Relaxed structures from a DFT study of Al on In's site at the antiphase boundary on (110) in InP (F-43m)

They can include metastable forms and reference structures, such as a clean host or a free molecule. Learned potentials proposed many of the starting structures, and made any amorphous part.

A guest at one site (AlIn95P96), relaxed in r2SCAN:
192
Lattice="0 11.8138 0 -12.5304 0 0 0 0 33.4291" pbc="T T T"
P -8.359 4.77 1.012
P -4.172 4.77 1.012
P 0 4.766 1.008
P -8.351 10.662 1.002
P -4.18 10.662 1.003
P 0 10.667 1.03
In -10.443 3.288 1.079
In -6.265 3.297 1.085
In -2.088 3.289 1.079
In -10.442 9.191 1.088
In -6.265 9.181 1.085
In -2.089 9.191 1.088
In -8.351 0.335 3.074
In -4.18 0.335 3.075
In 0 0.335 3.11
In -8.37 6.242 3.1
In -4.161 6.243 3.099
In 0 6.244 3.088
P -10.44 1.805 3.169
P -6.265 1.812 3.174
P -2.09 1.806 3.169
P -10.454 7.736 3.202
P -6.265 7.701 3.183
P -2.076 7.736 3.202
P -8.348 10.674 5.149
P -4.181 10.674 5.148
P -8.368 4.75 5.166
P -4.162 4.75 5.165
P 0 4.763 5.158
In -10.457 3.274 5.277
In -6.265 3.3 5.273
In -2.073 3.275 5.277
In -10.456 9.241 5.298
In -6.265 9.201 5.271
In -2.074 9.241 5.298
P 0 10.769 5.27
In -8.369 0.174 7.333
In -4.16 0.173 7.333
Al 0 0.261 7.263
P -10.533 1.648 7.343
P -1.997 1.649 7.343
In -8.363 6.094 7.336
In -4.167 6.094 7.335
In 0 6.099 7.334
P -6.265 1.714 7.352
P -10.444 7.641 7.357
P -6.265 7.622 7.355
P -2.086 7.641 7.357
In 0 10.266 9.234
P -10.468 2.666 9.324
P -6.265 2.7 9.34
P -2.062 2.666 9.324
In -8.372 4.216 9.347
In -4.158 4.216 9.347
P -10.474 8.646 9.334
P -6.265 8.607 9.343
P -2.056 8.645 9.334
In 0 4.237 9.361
In -8.358 10.14 9.371
In -4.171 10.14 9.372
In -10.453 1.118 11.433
In -6.265 1.127 11.43
In -2.076 1.117 11.433
In -6.265 7.013 11.416
In -10.451 7.051 11.41
In -2.079 7.051 11.41
P -8.37 5.561 11.521
P -4.16 5.561 11.521
P 0 5.569 11.537
P -8.354 11.476 11.545
P -4.176 11.476 11.545
P 0.001 11.458 11.51
P -10.442 2.622 13.519
P -6.264 2.63 13.518
P -2.086 2.622 13.519
P -10.44 8.526 13.519
P -6.265 8.516 13.511
P -2.089 8.526 13.519
In -8.357 4.101 13.609
In -4.172 4.101 13.609
In 0.001 4.098 13.616
In -8.35 9.997 13.616
In -4.179 9.997 13.616
In 0.001 9.999 13.596
In -10.442 1.143 15.614
In -6.264 1.149 15.614
In -2.087 1.143 15.614
In -10.441 7.053 15.617
In -6.264 7.051 15.616
In -2.087 7.053 15.617
P -8.354 5.577 15.692
P -4.175 5.576 15.692
P 0.001 5.577 15.695
P -8.351 11.483 15.692
P -4.178 11.483 15.692
P 0.001 11.48 15.68
P -10.441 2.621 17.707
P -6.264 2.623 17.709
P -2.087 2.621 17.707
P -10.441 8.531 17.708
P -6.264 8.53 17.708
P -2.088 8.531 17.708
In -8.354 4.098 17.784
In -4.175 4.098 17.784
In 0.001 4.098 17.786
In -8.352 10.007 17.785
In -4.176 10.007 17.785
In 0.001 10.008 17.778
In -10.441 1.142 19.786
In -6.264 1.143 19.787
In -2.087 1.142 19.787
In -10.441 7.05 19.786
In -6.264 7.048 19.786
In -2.087 7.05 19.786
P -8.353 5.574 19.882
P -4.175 5.574 19.882
P 0.001 5.574 19.884
P -8.352 11.481 19.884
P -4.176 11.482 19.884
P 0.001 11.48 19.88
P -10.441 2.613 21.865
P -6.264 2.614 21.865
P -2.087 2.613 21.865
P -10.441 8.52 21.865
P -6.264 8.519 21.864
P -2.087 8.52 21.865
In -8.353 4.08 21.979
In -4.175 4.081 21.978
In 0.001 4.08 21.979
In -8.352 9.987 21.979
In -4.176 9.987 21.979
In 0.001 9.988 21.978
In -10.441 1.288 24.047
In -6.264 1.289 24.047
In -2.088 1.288 24.047
In -10.441 7.196 24.047
In -6.264 7.195 24.047
In -2.088 7.196 24.047
P -8.353 5.657 24.068
P -4.176 5.657 24.068
P 0.001 5.657 24.068
P -8.353 11.564 24.068
P -4.176 11.564 24.068
P 0.001 11.563 24.069
In -10.442 3.142 26.081
In -6.264 3.143 26.081
In -2.087 3.142 26.081
P -8.353 4.681 26.061
P -4.176 4.681 26.061
P 0.001 4.681 26.062
In -10.441 9.048 26.082
In -6.264 9.048 26.081
In -2.088 9.048 26.083
P -8.353 10.587 26.061
P -4.176 10.587 26.061
P 0.001 10.587 26.063
In -8.353 0.351 28.148
In -4.176 0.35 28.148
In -8.354 6.257 28.15
In -4.175 6.257 28.15
In 0.001 6.258 28.15
In 0.001 0.349 28.154
P -10.442 1.817 28.263
P -6.264 1.818 28.264
P -2.087 1.817 28.264
P -10.442 7.726 28.267
P -6.264 7.724 28.264
P -2.087 7.726 28.267
P -8.355 4.763 30.246
P -4.175 4.763 30.246
P 0 4.763 30.246
P -8.353 10.671 30.245
P -4.177 10.671 30.245
In -10.443 3.286 30.341
In -6.265 3.289 30.342
In -2.087 3.286 30.341
In -10.442 9.197 30.345
In -6.265 9.195 30.341
In -2.088 9.197 30.345
P 0 10.673 30.256
In -8.351 0.332 32.343
In -4.18 0.332 32.343
In -8.355 6.24 32.344
In -4.175 6.239 32.343
In 0 6.24 32.342
In 0 0.331 32.36
P -10.441 1.806 32.421
P -6.265 1.813 32.424
P -2.089 1.806 32.421
P -10.443 7.716 32.423
P -6.265 7.712 32.418
P -2.087 7.716 32.423

A guest at one site (AlIn95P96), relaxed in r2SCAN:
192
Lattice="0 11.8138 0 -12.5304 0 0 0 0 33.4291" pbc="T T T"
P -8.354 4.755 1.009
P -4.176 4.76 1.002
P 0.001 4.755 1.009
P -4.176 10.649 1.015
P -12.521 10.685 1.029
P -8.362 10.685 1.029
In -10.441 3.284 1.129
In -6.263 3.284 1.079
In -2.089 3.284 1.079
In -10.442 9.195 1.089
In -6.281 9.188 1.103
In -2.072 9.188 1.103
In -4.175 0.333 3.079
In -12.511 0.367 3.105
In -8.37 0.366 3.105
In -12.507 6.206 3.107
In -8.375 6.206 3.107
In -4.176 6.234 3.084
P -6.262 1.811 3.176
P -2.089 1.811 3.176
P -10.441 7.711 3.18
P -6.281 7.686 3.189
P -2.07 7.686 3.189
P -10.44 1.885 3.303
P -4.175 10.67 5.15
P -12.41 4.675 5.156
P -8.471 4.676 5.156
P -4.175 4.754 5.154
P -8.35 10.674 5.151
P -0.001 10.674 5.151
Al -10.44 3.311 5.25
In -6.292 3.303 5.27
In -2.058 3.303 5.27
In -10.44 9.213 5.265
In -6.264 9.206 5.262
In -2.086 9.205 5.262
P -10.44 1.822 7.226
In -12.496 0.225 7.306
In -8.385 0.225 7.306
In -4.175 0.188 7.328
In -12.51 6.073 7.308
In -8.37 6.073 7.309
In -4.175 6.092 7.326
P -10.44 7.632 7.344
P -6.274 7.616 7.331
P -2.076 7.616 7.331
P -6.265 1.725 7.352
P -2.085 1.725 7.352
P -10.44 2.717 9.277
P -6.263 2.706 9.342
P -2.087 2.706 9.342
P -10.44 8.612 9.334
P -6.282 8.612 9.316
P -2.068 8.612 9.316
In -4.175 10.134 9.346
In -12.514 10.17 9.338
In -8.366 10.169 9.338
In -8.348 4.247 9.359
In -4.175 4.245 9.362
In -0.002 4.247 9.358
In -10.44 1.133 11.38
In -6.261 1.124 11.422
In -2.089 1.124 11.423
In -10.44 7.036 11.422
In -6.269 7.043 11.415
In -2.081 7.044 11.415
P -12.528 5.57 11.538
P -8.352 5.57 11.539
P -4.175 5.581 11.536
P -12.527 11.477 11.53
P -8.353 11.477 11.53
P -4.175 11.464 11.53
P -10.441 2.618 13.493
P -6.261 2.622 13.516
P -2.09 2.622 13.516
P -10.441 8.529 13.519
P -6.267 8.531 13.516
P -2.085 8.531 13.516
In -12.528 4.094 13.612
In -8.353 4.094 13.612
In -4.176 4.103 13.612
In -12.527 10.007 13.61
In -8.354 10.007 13.61
In -4.176 10.002 13.614
In -10.442 1.148 15.602
In -6.263 1.147 15.616
In -2.089 1.147 15.616
In -10.442 7.052 15.616
In -6.267 7.053 15.614
In -2.086 7.053 15.614
P -12.529 5.574 15.692
P -8.354 5.574 15.692
P -4.176 5.579 15.693
P -8.353 11.486 15.69
P -4.176 11.483 15.693
P 0 11.486 15.69
P -10.442 2.621 17.702
P -6.265 2.623 17.71
P -2.089 2.623 17.71
P -10.442 8.53 17.708
P -6.267 8.53 17.708
P -2.087 8.53 17.708
In -8.355 4.098 17.786
In -4.177 4.1 17.786
In 0 4.098 17.786
In -8.355 10.008 17.784
In -4.177 10.005 17.785
In 0 10.008 17.784
In -10.443 1.143 19.785
In -6.266 1.142 19.788
In -2.09 1.142 19.788
In -10.443 7.05 19.788
In -6.267 7.05 19.788
In -2.089 7.05 19.788
P -8.355 5.573 19.885
P -4.178 5.575 19.885
P 0 5.573 19.885
P -8.355 11.481 19.884
P -4.178 11.48 19.885
P -0.001 11.481 19.884
P -10.444 2.612 21.867
P -6.266 2.613 21.867
P -2.09 2.613 21.867
P -10.444 8.52 21.868
P -6.268 8.52 21.867
P -2.089 8.52 21.867
In -8.355 4.08 21.982
In -4.178 4.081 21.982
In -0.001 4.08 21.982
In -8.356 9.988 21.982
In -4.178 9.986 21.982
In -0.001 9.988 21.982
In -10.444 1.29 24.053
In -6.266 1.289 24.05
In -2.091 1.288 24.05
P -8.356 5.656 24.072
P -4.179 5.658 24.071
P -0.001 5.656 24.072
In -10.444 7.196 24.051
In -6.268 7.196 24.051
In -2.089 7.196 24.051
P -8.355 11.564 24.072
P -4.179 11.563 24.071
P -0.002 11.564 24.072
In -10.444 3.14 26.093
In -6.266 3.142 26.085
In -2.091 3.141 26.085
P -8.355 4.679 26.066
P -4.179 4.682 26.064
P -0.002 4.679 26.065
In -10.444 9.049 26.086
In -6.268 9.048 26.087
In -2.089 9.048 26.087
P -8.356 10.589 26.066
P -4.179 10.586 26.065
P -0.001 10.589 26.066
In -4.178 0.349 28.154
In -8.356 0.352 28.156
In -0.001 0.352 28.156
In -8.356 6.254 28.155
In -4.178 6.258 28.153
In -0.001 6.254 28.155
P -10.444 1.82 28.281
P -6.266 1.818 28.268
P -2.091 1.818 28.268
P -10.444 7.723 28.268
P -6.269 7.723 28.27
P -2.088 7.724 28.27
P -4.178 10.666 30.248
In -6.264 3.288 30.347
In -2.092 3.288 30.348
P -8.355 4.761 30.254
P -4.178 4.768 30.252
P -0.001 4.761 30.254
In -10.443 9.195 30.346
In -6.269 9.195 30.348
In -2.087 9.195 30.348
P -8.356 10.672 30.253
P 0 10.672 30.252
In -10.443 3.286 30.367
In -12.529 6.239 32.35
In -4.177 6.248 32.349
In -12.529 0.331 32.353
In -8.356 0.331 32.353
In -4.177 0.319 32.352
P -6.263 1.801 32.422
P -2.091 1.801 32.422
In -8.356 6.239 32.35
P -10.442 7.718 32.426
P -6.271 7.72 32.431
P -2.083 7.72 32.431
P -10.442 1.809 32.456

A guest at one site (AlIn95P96), relaxed in r2SCAN:
192
Lattice="0 11.8138 0 -12.5304 0 0 0 0 33.4291" pbc="T T T"
P -8.371 4.735 1.015
P -4.158 4.735 1.015
P 0.001 4.755 1.003
P -8.351 10.667 1.001
P -4.178 10.667 1.001
In -10.464 3.251 1.098
In -6.265 3.282 1.082
In -2.066 3.251 1.098
In -10.464 9.228 1.106
In -6.265 9.188 1.084
In -2.066 9.228 1.106
P 0 10.763 1.136
In -8.379 0.335 3.076
In -4.15 0.335 3.075
Al 0.001 0.338 3.092
In -8.359 6.234 3.078
In -4.171 6.234 3.077
In 0 6.241 3.075
P -10.557 1.717 3.169
P -1.972 1.716 3.169
P -6.265 1.796 3.171
P -10.443 7.716 3.175
P -6.265 7.702 3.174
P -2.086 7.716 3.175
P 0.001 10.76 5.029
P -8.372 4.74 5.137
P -4.158 4.74 5.137
P 0 4.766 5.146
P -8.35 10.678 5.15
P -4.18 10.678 5.149
In -10.465 3.268 5.238
In -2.065 3.268 5.238
In -10.462 9.246 5.24
In -2.068 9.246 5.24
In -6.265 3.299 5.258
In -6.265 9.205 5.261
In -8.35 0.189 7.33
In -4.179 0.189 7.33
In 0 0.179 7.278
P -10.443 1.719 7.343
P -6.265 1.73 7.348
P -2.086 1.719 7.343
In -8.373 6.094 7.307
In -4.156 6.094 7.307
In 0.001 6.102 7.321
P -6.265 7.616 7.335
P -10.451 7.654 7.326
P -2.078 7.654 7.326
P -10.445 2.703 9.331
P -6.265 2.716 9.335
P -2.085 2.703 9.332
P -10.443 8.612 9.329
P -6.265 8.598 9.328
P -2.087 8.612 9.329
In 0 10.151 9.33
In -8.36 4.249 9.352
In -4.169 4.249 9.352
In 0.001 4.245 9.353
In -8.35 10.143 9.356
In -4.18 10.143 9.356
In -10.441 1.127 11.42
In -6.265 1.133 11.421
In -2.088 1.126 11.42
In -10.443 7.035 11.419
In -6.265 7.031 11.422
In -2.087 7.035 11.419
P -8.355 5.567 11.537
P -4.174 5.567 11.537
P 0 5.567 11.537
P -8.351 11.474 11.535
P -4.179 11.474 11.535
P 0.001 11.473 11.518
P -10.442 2.62 13.517
P -6.265 2.623 13.52
P -2.088 2.62 13.517
P -10.441 8.53 13.515
P -6.265 8.528 13.518
P -2.088 8.53 13.515
In -8.354 4.096 13.615
In -4.175 4.096 13.615
In 0 4.096 13.615
In -8.352 10.005 13.615
In -4.177 10.005 13.615
In 0 10.006 13.603
In -10.442 1.146 15.617
In -6.265 1.147 15.619
In -2.088 1.146 15.617
In -10.442 7.055 15.615
In -6.265 7.053 15.617
In -2.087 7.055 15.615
P -8.354 5.578 15.694
P -4.175 5.578 15.694
P 0 5.578 15.693
P -8.353 11.484 15.695
P -4.177 11.484 15.695
P 0 11.483 15.687
P -10.442 2.624 17.71
P -6.265 2.625 17.711
P -2.087 2.624 17.71
P -10.442 8.531 17.71
P -6.265 8.53 17.711
P -2.088 8.531 17.71
In -8.354 4.101 17.787
In -4.175 4.101 17.787
In 0 4.101 17.787
In -8.353 10.007 17.788
In -4.177 10.007 17.788
In 0.001 10.008 17.784
In -10.442 1.144 19.79
In -6.265 1.145 19.79
In -2.088 1.144 19.79
In -10.442 7.052 19.79
In -6.265 7.05 19.79
In -2.087 7.052 19.79
P -8.354 5.576 19.887
P -4.176 5.576 19.887
P 0.001 5.576 19.887
P -8.353 11.483 19.887
P -4.176 11.483 19.887
P 0.001 11.482 19.886
P -10.442 2.614 21.869
P -6.265 2.616 21.869
P -2.087 2.614 21.869
P -10.442 8.522 21.87
P -6.265 8.521 21.869
P -2.088 8.522 21.87
In -8.354 4.082 21.984
In -4.176 4.082 21.984
In 0.001 4.082 21.984
In -8.353 9.989 21.984
In -4.177 9.989 21.983
In 0.001 9.99 21.986
In -10.442 1.29 24.052
In -6.265 1.292 24.052
In -2.088 1.29 24.052
P -8.354 5.659 24.074
P -4.176 5.659 24.074
P 0 5.659 24.073
In -10.442 7.199 24.053
In -6.265 7.197 24.052
In -2.088 7.199 24.053
P -8.353 11.566 24.072
P -4.177 11.566 24.072
P 0 11.565 24.08
In -10.442 3.142 26.087
In -6.265 3.144 26.087
In -2.087 3.142 26.087
P -8.354 4.682 26.067
P -4.175 4.682 26.067
P 0 4.682 26.066
In -10.442 9.052 26.089
In -6.265 9.051 26.087
In -2.088 9.051 26.089
P -8.353 10.59 26.066
P -4.177 10.59 26.066
P 0 10.59 26.075
In 0 0.349 28.174
In -8.35 0.352 28.156
In -4.179 0.352 28.156
In -8.355 6.259 28.156
In -4.174 6.259 28.156
In 0 6.26 28.153
P -10.441 1.818 28.271
P -6.265 1.825 28.272
P -2.088 1.817 28.271
P -10.443 7.728 28.272
P -6.265 7.723 28.267
P -2.086 7.728 28.272
P -8.35 10.665 30.247
P -4.179 10.665 30.247
In -10.443 3.291 30.346
In -6.265 3.301 30.349
In -2.087 3.291 30.346
P -8.359 4.772 30.257
P -4.171 4.772 30.257
P 0 4.768 30.251
P 0 10.674 30.282
In -10.443 9.196 30.353
In -6.265 9.184 30.351
In -2.086 9.197 30.353
In -8.351 0.331 32.34
In -4.179 0.331 32.34
In 0 6.245 32.349
In 0 0.331 32.391
P -10.44 1.804 32.418
P -6.265 1.809 32.417
P -2.089 1.804 32.418
In -8.37 6.239 32.365
In -4.16 6.239 32.365
P -10.452 7.735 32.445
P -6.265 7.699 32.431
P -2.077 7.735 32.445

A guest at one site (AlIn95P96), relaxed in r2SCAN:
192
Lattice="0 11.8138 0 -12.5304 0 0 0 0 33.4291" pbc="T T T"
P -12.413 4.668 1
P -8.47 4.668 1
P -4.177 4.749 1
P -12.529 10.667 0.999
P -8.355 10.667 0.999
P -4.176 10.656 0.999
Al -10.442 3.288 1.059
In -6.292 3.287 1.076
In -2.062 3.287 1.076
In -10.442 9.192 1.078
In -6.27 9.186 1.077
In -2.083 9.185 1.077
In -12.507 0.373 3.047
In -8.376 0.373 3.047
P -10.441 1.906 3.033
In -4.176 0.333 3.07
In -12.506 6.206 3.053
In -8.376 6.206 3.053
In -4.176 6.24 3.071
P -6.263 1.81 3.17
P -2.089 1.81 3.17
P -10.441 7.711 3.169
P -6.284 7.691 3.158
P -2.068 7.691 3.158
P -8.352 4.767 5.149
P -4.176 4.771 5.149
P 0.001 4.767 5.149
P -12.518 10.701 5.122
P -8.364 10.701 5.122
P -4.176 10.663 5.136
In -10.441 3.301 5.217
In -6.281 9.213 5.24
In -2.07 9.213 5.24
In -6.262 3.303 5.263
In -2.089 3.304 5.263
In -10.441 9.219 5.255
In -12.528 0.187 7.318
In -8.353 0.187 7.318
In -4.175 0.18 7.319
P -10.44 1.725 7.32
P -6.262 1.723 7.345
P -2.088 1.723 7.345
In -12.528 6.101 7.325
In -8.354 6.101 7.325
In -4.175 6.108 7.323
P -10.441 7.641 7.343
P -6.268 7.643 7.338
P -2.082 7.643 7.338
P -10.44 2.704 9.315
P -6.261 2.705 9.335
P -2.089 2.704 9.335
P -10.44 8.613 9.339
P -6.265 8.613 9.335
P -2.085 8.613 9.335
In -8.351 4.243 9.353
In -4.175 4.248 9.355
In 0.001 4.242 9.353
In -4.175 10.149 9.359
In -12.528 10.151 9.356
In -8.352 10.151 9.356
In -10.44 1.131 11.414
In -6.262 1.129 11.425
In -2.088 1.129 11.425
In -10.44 7.032 11.424
In -6.265 7.033 11.423
In -2.085 7.033 11.423
P -12.528 5.564 11.538
P -8.352 5.564 11.539
P -4.175 5.568 11.54
P -12.528 11.477 11.538
P -8.352 11.477 11.538
P -4.175 11.474 11.54
P -10.44 2.62 13.517
P -6.263 2.621 13.523
P -2.087 2.621 13.523
P -10.44 8.528 13.52
P -6.265 8.528 13.52
P -2.086 8.528 13.52
In -12.528 4.096 13.618
In -8.352 4.096 13.618
In -4.175 4.097 13.619
In -12.528 10.004 13.616
In -8.353 10.004 13.616
In -4.175 10.002 13.618
In -10.441 1.146 15.618
In -6.263 1.145 15.621
In -2.087 1.145 15.621
In -10.441 7.053 15.62
In -6.265 7.053 15.62
In -2.086 7.053 15.62
P -12.529 5.576 15.698
P -8.353 5.576 15.698
P -4.175 5.577 15.698
P -12.529 11.483 15.697
P -8.352 11.483 15.697
P -4.175 11.482 15.698
P -10.441 2.622 17.714
P -6.264 2.623 17.714
P -2.088 2.623 17.714
P -10.441 8.529 17.714
P -6.265 8.529 17.714
P -2.087 8.529 17.714
In -8.353 4.099 17.791
In -4.176 4.1 17.791
In 0.001 4.099 17.791
In -12.529 10.006 17.791
In -8.353 10.006 17.791
In -4.176 10.005 17.791
In -10.442 1.143 19.796
In -6.265 1.142 19.793
In -2.088 1.142 19.793
In -10.442 7.05 19.794
In -6.266 7.05 19.794
In -2.087 7.05 19.794
P -8.354 5.574 19.891
P -4.176 5.575 19.89
P 0.001 5.574 19.891
P -8.353 11.481 19.89
P -4.176 11.48 19.89
P 0 11.481 19.89
P -10.442 2.612 21.878
P -6.265 2.613 21.871
P -2.089 2.613 21.871
P -10.442 8.52 21.873
P -6.266 8.52 21.873
P -2.087 8.52 21.873
In -8.354 4.08 21.988
In -4.177 4.081 21.986
In 0 4.08 21.987
In -8.354 9.989 21.988
In -4.177 9.987 21.987
In 0 9.989 21.988
In -10.442 1.292 24.065
In -6.264 1.291 24.055
In -2.09 1.291 24.055
P -8.355 5.654 24.078
P -4.177 5.659 24.075
P 0 5.654 24.078
In -10.442 7.194 24.056
In -6.267 7.195 24.056
In -2.087 7.195 24.056
P -8.354 11.567 24.077
P -4.177 11.564 24.076
P 0 11.567 24.077
In -10.443 3.14 26.109
In -6.263 3.143 26.09
In -2.093 3.143 26.09
P -8.354 4.68 26.072
P -4.178 4.687 26.071
P -0.001 4.68 26.072
In -10.443 9.05 26.088
In -6.269 9.049 26.09
In -2.087 9.049 26.09
P -8.356 10.589 26.07
P -4.178 10.584 26.067
P 0 10.589 26.07
In -4.178 0.339 28.161
In 0.001 0.35 28.161
In -8.356 0.35 28.161
In -8.356 6.26 28.158
In -4.178 6.269 28.158
In 0.001 6.26 28.158
P -10.443 1.818 28.298
P -6.263 1.811 28.268
P -2.092 1.811 28.268
P -10.443 7.73 28.273
P -6.272 7.732 28.277
P -2.084 7.732 28.277
P -8.355 4.759 30.248
P -4.178 4.764 30.244
P 0 4.759 30.248
In -6.264 3.288 30.34
In -2.091 3.288 30.34
P -12.522 10.689 30.27
P -8.363 10.689 30.27
P -4.178 10.653 30.257
In -10.443 3.288 30.383
In -10.443 9.2 30.351
In -6.282 9.193 30.364
In -2.073 9.194 30.364
In -4.177 0.328 32.343
In -4.177 6.234 32.344
In -12.511 0.365 32.365
In -8.374 0.365 32.365
P -6.263 1.808 32.417
P -2.091 1.808 32.417
In -12.509 6.205 32.364
In -8.375 6.205 32.364
P -10.442 7.709 32.421
P -6.283 7.688 32.431
P -2.072 7.688 32.43
P -10.442 1.89 32.535
